Relaxed structures: Pd(111) on W2C(111) (ζ-Fe2N structure)

The metal film is strained to fit the substrate, and the learned potential PET-MAD placed it. DFT then relaxed the substrate's upper half and the film's two nearest planes, with the rest of the film rigid.

The substrate's slab alone (24 C and 48 W atoms), relaxed in r2SCAN+rVV10:
72
Lattice="3.8487 6.9967 0 -10.1765 6.9967 0 0 0 27.7484" pbc="T T F"
C -6.449 4.571 5.5
C 0.563 4.571 5.5
W -6.677 6.705 5.623
W 0.336 6.705 5.623
C -7.973 8.263 5.622
C -0.96 8.263 5.622
W -4.371 4.711 5.773
W -7.534 11.707 5.773
W -1.429 4.457 6.158
W -4.593 11.454 6.158
C -1.279 2.38 6.342
C -2.898 6.001 6.308
C -4.443 9.376 6.342
C -6.062 12.998 6.308
W 0.819 2.601 6.373
W -2.344 9.598 6.373
W -3.351 2.369 6.717
W -6.515 9.366 6.717
W -4.382 7.369 6.924
W 2.631 7.369 6.924
W -8.499 7.06 7.44
W -1.487 7.06 7.44
W -6.206 5.139 7.73
W 0.807 5.139 7.73
W -3.382 4.931 8.267
W -6.545 11.927 8.267
W -1.152 3.022 8.517
W -4.316 10.019 8.517
C -3.234 2.855 8.732
C -4.818 6.405 8.719
C 2.195 6.405 8.719
C -6.398 9.852 8.732
W -8.479 9.723 8.983
W -1.467 9.723 8.983
W -6.231 7.821 9.302
W 0.782 7.821 9.302
C 0.277 4.201 9.532
C -8.317 7.7 9.532
C -1.305 7.7 9.532
C -2.887 11.198 9.532
W -0.229 0.566 9.735
W -3.393 7.562 9.735
W -8.189 5.631 10.059
W -1.177 5.631 10.059
W -5.248 5.298 10.501
W 1.765 5.298 10.501
W -3.038 3.55 10.735
W -6.202 10.547 10.735
W -0.26 3.199 11.271
W -3.424 10.196 11.271
W -8.159 8.275 11.574
W -1.146 8.275 11.574
C -0.082 1.09 11.737
C -3.246 8.086 11.737
W -5.372 7.981 11.976
W 1.641 7.981 11.976
W -3.08 6.01 12.23
W -6.244 13.007 12.23
W -7.297 5.757 12.554
W -0.284 5.757 12.554
C -5.187 6.027 12.636
C 1.826 6.027 12.636
C -6.767 9.397 12.687
C 0.245 9.397 12.687
W -5.034 3.949 12.847
W 1.979 3.949 12.847
W -2.127 3.69 13.253
W -5.291 10.687 13.253
C -0.032 3.895 13.536
C -3.196 10.892 13.536
W 0.087 1.893 13.553
W -3.077 8.89 13.553

The strained film alone (60 Pd atoms), relaxed in r2SCAN+rVV10:
60
Lattice="3.8487 6.9967 0 -10.1765 6.9967 0 0 0 27.7484" pbc="T T F"
Pd -2.798 1.969 15.871
Pd 0.007 1.969 15.871
Pd -4.321 4.301 15.871
Pd -1.516 4.301 15.871
Pd 1.29 4.301 15.871
Pd -8.648 6.633 15.871
Pd -5.843 6.633 15.871
Pd -3.038 6.633 15.871
Pd -0.233 6.633 15.871
Pd 2.572 6.633 15.871
Pd -7.365 8.965 15.871
Pd -4.56 8.965 15.871
Pd -1.755 8.965 15.871
Pd -6.082 11.298 15.871
Pd -3.277 11.298 15.871
Pd -1.323 2.674 18.121
Pd -5.65 5.006 18.121
Pd -2.845 5.006 18.121
Pd -0.04 5.006 18.121
Pd -9.978 7.338 18.121
Pd -7.172 7.338 18.121
Pd -4.367 7.338 18.121
Pd -1.562 7.338 18.121
Pd 1.243 7.338 18.121
Pd -8.695 9.671 18.121
Pd -5.89 9.671 18.121
Pd -3.085 9.671 18.121
Pd -0.279 9.671 18.121
Pd -7.412 12.003 18.121
Pd -4.607 12.003 18.121
Pd -1.156 1.068 20.349
Pd -2.678 3.4 20.349
Pd 0.127 3.4 20.349
Pd -7.005 5.732 20.349
Pd -4.2 5.732 20.349
Pd -1.395 5.732 20.349
Pd 1.41 5.732 20.349
Pd -8.527 8.064 20.349
Pd -5.722 8.064 20.349
Pd -2.917 8.064 20.349
Pd -0.112 8.064 20.349
Pd -7.244 10.397 20.349
Pd -4.439 10.397 20.349
Pd -1.634 10.397 20.349
Pd -5.961 12.729 20.349
Pd -2.598 1.845 22.596
Pd 0.207 1.845 22.596
Pd -4.12 4.177 22.596
Pd -1.315 4.177 22.596
Pd 1.49 4.177 22.596
Pd -8.447 6.51 22.596
Pd -5.642 6.51 22.596
Pd -2.837 6.51 22.596
Pd -0.032 6.51 22.596
Pd 2.773 6.51 22.596
Pd -7.165 8.842 22.596
Pd -4.36 8.842 22.596
Pd -1.554 8.842 22.596
Pd -5.882 11.174 22.596
Pd -3.077 11.174 22.596
